Relaxed structures from a DFT study of Ca on Al's site at the prismatic stacking fault on (11-20) in AlN (P63mc)

They can include metastable forms and reference structures, such as a clean host or a free molecule. Learned potentials proposed many of the starting structures, and made any amorphous part.

A guest at one site (Al119CaN120, charge -1), relaxed in r2SCAN:
240
Lattice="9.9579 0 0 0 10.7633 0 -2.4895 0 23.4933" pbc="T T T"
Ca 0.076 0.908 0.718
N 3.042 0.902 0.718
Al 4.999 0.899 0.718
N 7.792 0.901 0.718
N 0.596 4.47 0.718
Al 2.499 4.488 0.718
N 5.594 4.489 0.718
Al 7.495 4.481 0.718
Al 0.022 6.27 0.718
N 3.088 6.289 0.718
Al 4.991 6.279 0.718
N 8.077 6.28 0.718
N 0.704 9.569 0.718
Al 2.53 9.812 0.718
N 5.524 9.834 0.718
Al 7.426 9.862 0.718
Al 2.531 1.825 2.326
N 5.523 1.811 2.305
Al 7.426 1.8 2.281
Al 0.025 3.621 2.329
N 3.11 3.629 2.281
Al 4.99 3.609 2.279
N 8.068 3.592 2.285
N 0.598 7.12 2.309
Al 2.495 7.172 2.283
N 5.586 7.165 2.279
Al 7.485 7.173 2.273
Al 0.023 8.915 2.276
N 3.11 8.954 2.308
Al 4.989 8.957 2.287
N 8.067 8.967 2.273
N 0.707 1.945 2.547
Al 4.989 0.892 3.848
N 8.065 0.906 3.838
Al 2.493 4.494 3.836
N 5.585 4.49 3.844
Al 7.482 4.488 3.835
N 3.097 6.284 3.844
Al 4.992 6.279 3.833
N 8.061 6.286 3.843
N 0.594 9.868 3.835
Al 2.498 9.869 3.831
N 5.592 9.864 3.836
Al 7.491 9.872 3.823
Al 0.022 0.924 3.887
N 3.11 0.884 3.869
N 0.598 4.527 3.886
Al 0.002 6.285 3.862
Al 2.491 1.794 5.395
N 5.584 1.795 5.403
Al 7.482 1.798 5.39
Al 0.015 3.584 5.4
N 3.087 3.59 5.393
Al 4.987 3.585 5.383
N 8.07 3.592 5.396
N 0.599 7.19 5.409
Al 2.499 7.183 5.386
N 5.577 7.178 5.394
Al 7.475 7.185 5.386
Al 0.01 8.979 5.389
N 3.088 8.975 5.398
Al 4.988 8.972 5.382
N 8.069 8.977 5.393
N 0.596 1.792 5.467
Al 4.985 0.89 6.939
Al 2.494 4.496 6.935
N 5.575 4.48 6.944
Al 7.474 4.497 6.934
Al 0.006 6.273 6.941
N 3.086 6.287 6.945
Al 4.984 6.271 6.933
N 8.064 6.289 6.944
Al 2.496 9.88 6.938
N 5.575 9.86 6.944
Al 7.473 9.878 6.934
Al 0.001 0.885 6.972
N 3.09 0.906 6.956
N 8.061 0.904 6.954
N 0.597 4.484 6.958
N 0.597 9.861 6.955
N 0.604 1.789 8.517
Al 2.495 1.817 8.5
N 5.582 1.789 8.496
Al 7.471 1.818 8.497
Al 0.006 3.568 8.5
N 3.093 3.598 8.493
Al 4.984 3.568 8.492
N 8.071 3.598 8.492
N 0.604 7.169 8.498
Al 2.495 7.199 8.493
N 5.582 7.169 8.49
Al 7.473 7.199 8.492
Al 0.005 8.947 8.497
Al 4.984 8.949 8.492
N 3.093 8.978 8.494
N 8.071 8.978 8.491
Al 0.009 0.894 10.024
Al 4.989 0.894 10.012
N 3.095 0.96 10.02
N 8.072 0.96 10.017
N 0.605 4.425 10.02
N 5.583 4.425 10.014
Al 2.5 4.491 10.012
Al 7.479 4.491 10.01
Al 0.011 6.277 10.014
N 3.094 6.344 10.016
Al 4.989 6.277 10.01
N 8.073 6.344 10.015
N 0.604 9.803 10.02
N 5.583 9.803 10.015
Al 2.5 9.87 10.013
Al 7.479 9.87 10.01
Al 2.5 0.892 11.817
Al 7.477 0.892 11.813
N 0.605 0.956 11.821
N 5.582 0.959 11.815
N 3.094 4.424 11.815
N 8.072 4.424 11.813
Al 0.01 4.491 11.817
Al 4.989 4.491 11.814
N 0.604 6.344 11.817
Al 2.5 6.276 11.816
N 5.583 6.343 11.814
Al 7.478 6.276 11.813
N 3.094 9.802 11.816
N 8.072 9.802 11.813
Al 0.01 9.867 11.818
Al 4.989 9.87 11.814
Al 0.003 1.817 13.333
N 3.091 1.787 13.337
Al 4.981 1.817 13.331
N 8.07 1.788 13.329
N 0.601 3.597 13.338
Al 2.493 3.567 13.333
N 5.58 3.597 13.336
Al 7.472 3.567 13.329
Al 0.003 7.198 13.335
N 3.091 7.168 13.339
Al 4.982 7.198 13.333
N 8.07 7.168 13.336
Al 2.493 8.947 13.335
Al 7.471 8.947 13.331
N 0.602 8.977 13.34
N 5.58 8.978 13.337
N 0.595 0.904 14.881
Al 2.491 0.888 14.889
N 5.572 0.904 14.88
Al 7.469 0.887 14.877
Al 0.002 4.496 14.89
N 3.083 4.479 14.884
Al 4.981 4.496 14.889
N 8.062 4.48 14.878
N 0.594 6.286 14.885
Al 2.492 6.269 14.891
N 5.572 6.287 14.884
Al 7.471 6.269 14.887
Al 0.002 9.877 14.89
N 3.083 9.86 14.885
Al 4.981 9.877 14.89
N 8.062 9.86 14.88
Al 0.005 1.798 16.435
N 3.084 1.795 16.429
Al 4.982 1.798 16.435
N 8.064 1.795 16.408
N 0.595 3.591 16.433
Al 2.495 3.587 16.44
N 5.574 3.591 16.432
Al 7.474 3.587 16.432
Al 0.005 7.179 16.44
N 3.084 7.174 16.435
Al 4.984 7.179 16.44
N 8.064 7.175 16.427
N 0.595 8.972 16.432
Al 2.494 8.968 16.441
N 5.573 8.972 16.432
Al 7.474 8.966 16.435
N 0.601 0.898 17.975
Al 2.497 0.898 17.988
N 5.572 0.897 17.975
Al 7.471 0.894 17.955
N -1.892 4.491 17.971
Al 0.006 4.487 17.992
N 3.086 4.486 17.987
Al 4.986 4.487 17.992
N 0.597 6.28 17.986
Al 2.496 6.279 17.994
N 5.575 6.282 17.986
Al 7.476 6.282 17.986
N -1.892 9.868 17.975
Al 0.008 9.871 17.99
N 3.086 9.867 17.986
Al 4.984 9.869 17.992
N -1.893 1.794 19.464
Al 0.002 1.792 19.535
N 3.095 1.797 19.528
Al 4.992 1.795 19.54
N 0.598 3.587 19.538
Al 2.498 3.587 19.547
N 5.58 3.589 19.534
Al 7.483 3.586 19.529
N -1.891 7.192 19.522
Al 0.009 7.181 19.544
N 3.088 7.181 19.537
Al 4.985 7.183 19.544
N 0.599 8.972 19.533
Al 2.498 8.974 19.548
N 5.579 8.974 19.537
Al 7.478 8.98 19.541
Al 7.49 0.925 21.043
N -1.891 4.528 21.044
N 0.621 0.883 21.061
Al 2.5 0.893 21.082
N 5.576 0.905 21.091
Al 0.003 4.493 21.094
N 3.096 4.491 21.086
Al 4.993 4.487 21.095
N 0.607 6.283 21.086
Al 2.502 6.28 21.097
N 5.572 6.285 21.087
Al 7.471 6.286 21.068
N -1.896 9.868 21.095
Al 0.008 9.868 21.099
N 3.103 9.865 21.093
Al 5.002 9.871 21.106
N -1.782 1.945 22.383
Al 0.041 1.825 22.604
N 3.034 1.811 22.625
Al 4.936 1.8 22.649
N 0.621 3.629 22.65
N 5.578 3.592 22.645
Al 7.493 3.621 22.601
N -1.891 7.12 22.621
Al 0.005 7.171 22.647
N 0.62 8.954 22.622
Al 2.5 8.957 22.643
Al 2.5 3.61 22.651
N 3.097 7.165 22.651
Al 4.995 7.172 22.656
Al 7.491 8.915 22.654
N 5.577 8.967 22.656

A guest at one site (Al119CaN120, charge -1), relaxed in r2SCAN:
240
Lattice="9.9579 0 0 0 10.7633 0 -2.4895 0 23.4933" pbc="T T T"
Al 5.005 0.841 0.723
Al 0.012 0.883 0.734
N 3.09 0.893 0.72
Al 2.449 4.49 0.728
Al 0.013 6.299 0.726
N 3.091 6.282 0.731
N 8.092 6.319 0.727
N 0.61 9.855 0.726
Al 2.508 9.862 0.721
Al 7.476 9.861 0.73
N 8.091 0.88 0.755
N 0.547 4.501 0.752
Al 7.512 4.515 0.773
Al 5.006 6.311 0.776
N 5.58 9.81 0.756
N 5.689 4.635 0.994
N 0.616 1.791 2.284
Al 2.515 1.798 2.27
N 5.575 1.795 2.282
Al 7.479 1.795 2.278
Al 0.013 3.583 2.295
N 3.089 3.595 2.286
Al 5.003 3.615 2.334
N 8.092 3.573 2.316
N 0.609 7.18 2.291
Al 2.506 7.177 2.282
N 5.579 7.218 2.333
Al 7.474 7.183 2.283
Al 0.016 8.97 2.28
N 3.085 8.975 2.29
Al 4.984 8.975 2.309
N 8.078 8.973 2.292
Al 0.011 0.9 3.829
N 3.092 0.902 3.839
Al 4.992 0.906 3.836
N 8.07 0.9 3.844
N 0.608 4.486 3.849
Al 2.505 4.486 3.836
Al 7.473 4.482 3.842
Al 0.011 6.276 3.83
N 3.093 6.28 3.842
Al 4.996 6.276 3.847
N 8.068 6.277 3.839
N 0.601 9.87 3.839
Al 2.498 9.873 3.833
Al 7.48 9.872 3.833
N 5.578 4.483 3.912
N 5.58 9.881 3.855
N 0.599 1.792 5.392
Al 2.498 1.797 5.384
N 5.579 1.792 5.404
Al 7.479 1.799 5.388
Al 0.011 3.587 5.389
N 3.085 3.588 5.402
Al 4.984 3.582 5.421
N 8.072 3.59 5.404
N 0.599 7.175 5.391
Al 2.5 7.179 5.384
N 5.579 7.179 5.407
Al 7.477 7.178 5.385
Al 0.009 8.968 5.383
N 3.088 8.974 5.392
Al 4.989 8.971 5.391
N 8.068 8.972 5.393
Al 0.005 0.887 6.933
N 3.086 0.904 6.943
Al 4.985 0.885 6.939
N 8.066 0.904 6.945
N 0.597 4.479 6.947
Al 2.493 4.496 6.938
Al 7.474 4.495 6.941
Al 0.006 6.27 6.934
N 3.086 6.287 6.943
Al 4.986 6.269 6.942
N 8.066 6.287 6.944
N 0.597 9.859 6.941
Al 2.495 9.877 6.934
N 5.577 9.86 6.949
Al 7.475 9.877 6.935
N 5.577 4.479 6.968
N 0.604 1.786 8.489
Al 2.495 1.815 8.492
N 5.583 1.785 8.494
Al 7.475 1.815 8.494
Al 0.006 3.566 8.493
N 3.093 3.595 8.492
Al 4.984 3.564 8.505
N 8.074 3.595 8.494
N 0.604 7.169 8.488
Al 2.495 7.198 8.491
N 5.584 7.169 8.495
Al 7.475 7.198 8.493
Al 0.006 8.948 8.491
Al 4.985 8.947 8.495
N 3.094 8.978 8.488
N 8.073 8.978 8.49
Al 0.012 0.893 10.01
Al 4.991 0.891 10.012
N 3.096 0.959 10.011
N 8.075 0.959 10.014
N 0.606 4.423 10.012
N 5.587 4.421 10.02
Al 2.5 4.49 10.008
Al 7.481 4.489 10.012
Al 0.012 6.276 10.009
N 3.096 6.343 10.01
Al 4.991 6.275 10.013
N 8.075 6.343 10.013
N 0.606 9.803 10.012
N 5.586 9.802 10.015
Al 2.502 9.869 10.009
Al 7.481 9.87 10.011
Al 2.501 0.891 11.811
Al 7.481 0.892 11.815
N 0.606 0.959 11.811
N 5.585 0.958 11.812
N 3.096 4.422 11.804
N 8.075 4.423 11.812
Al 0.011 4.49 11.812
Al 4.991 4.489 11.815
N 0.606 6.343 11.811
Al 2.502 6.275 11.811
N 5.585 6.343 11.814
Al 7.481 6.276 11.815
N 3.096 9.802 11.809
N 8.075 9.803 11.812
Al 0.012 9.87 11.813
Al 4.991 9.869 11.815
Al 0.006 1.815 13.331
N 3.093 1.785 13.33
Al 4.985 1.815 13.331
N 8.073 1.785 13.335
N 0.603 3.595 13.33
Al 2.494 3.564 13.319
N 5.584 3.595 13.332
Al 7.475 3.566 13.331
Al 0.006 7.198 13.331
N 3.094 7.169 13.329
Al 4.985 7.198 13.333
N 8.073 7.168 13.336
Al 2.496 8.947 13.329
Al 7.475 8.948 13.333
N 0.604 8.978 13.334
N 5.584 8.978 13.336
N 0.597 0.904 14.88
Al 2.495 0.885 14.885
N 5.577 0.904 14.88
Al 7.474 0.887 14.891
Al 0.004 4.496 14.884
N 3.087 4.479 14.856
Al 4.985 4.495 14.884
N 8.066 4.479 14.877
N 0.597 6.287 14.88
Al 2.496 6.269 14.882
N 5.577 6.287 14.881
Al 7.474 6.27 14.89
Al 0.005 9.877 14.889
N 3.087 9.86 14.875
Al 4.985 9.877 14.89
N 8.066 9.859 14.883
Al 0.008 1.797 16.439
N 3.089 1.792 16.42
Al 4.989 1.799 16.437
N 8.067 1.792 16.432
N 0.595 3.588 16.421
Al 2.494 3.582 16.403
N 5.582 3.59 16.421
Al 7.479 3.587 16.435
Al 0.01 7.179 16.44
N 3.089 7.179 16.417
Al 4.988 7.178 16.439
N 8.067 7.175 16.432
N 0.599 8.974 16.432
Al 2.5 8.971 16.433
N 5.578 8.972 16.431
Al 7.477 8.968 16.441
N 3.088 4.483 17.912
N 0.603 0.902 17.985
Al 2.502 0.906 17.988
N 5.58 0.9 17.98
Al 7.48 0.9 17.995
N -1.882 4.486 17.975
Al 0.015 4.486 17.987
Al 4.983 4.482 17.982
N 0.604 6.28 17.982
Al 2.507 6.276 17.977
N 5.579 6.277 17.985
Al 7.479 6.276 17.994
N -1.889 9.87 17.985
Al 0.009 9.873 17.991
N 3.091 9.881 17.969
Al 4.991 9.872 17.991
N -1.874 1.791 19.54
N 3.085 1.795 19.542
Al 4.989 1.795 19.546
N 0.599 3.595 19.538
Al 2.514 3.615 19.49
N 5.602 3.573 19.508
Al 7.481 3.583 19.529
N -1.881 7.18 19.533
Al 0.016 7.177 19.542
N 3.09 7.218 19.491
Al 4.984 7.183 19.541
N 0.596 8.975 19.534
Al 2.494 8.976 19.515
N 5.589 8.973 19.532
Al 7.484 8.97 19.544
Al 0.025 1.798 19.553
N 3.199 4.635 20.83
Al 2.517 6.311 21.048
Al 2.515 0.841 21.101
N 0.601 0.893 21.104
N 5.602 0.88 21.069
Al 7.481 0.883 21.09
N -1.943 4.501 21.072
Al -0.04 4.49 21.096
Al 5.023 4.515 21.051
N 0.602 6.282 21.092
N 5.602 6.319 21.097
Al 7.482 6.299 21.098
N 3.09 9.81 21.068
N -1.88 9.855 21.098
Al 0.019 9.862 21.103
Al 4.987 9.861 21.094
N 3.196 1.496 22.659
Al 5.022 1.739 22.659
N -1.942 1.761 22.659
Al -0.039 1.788 22.659
N 0.326 3.591 22.658
Ca 2.568 3.598 22.659
N 5.534 3.592 22.659
Al 7.491 3.589 22.659
N -1.872 7.179 22.659
Al 0.029 7.171 22.659
N 3.088 7.16 22.659
Al 4.991 7.178 22.659
N 0.611 8.969 22.659
Al 2.514 8.96 22.659
N 5.58 8.979 22.659
Al 7.483 8.969 22.659
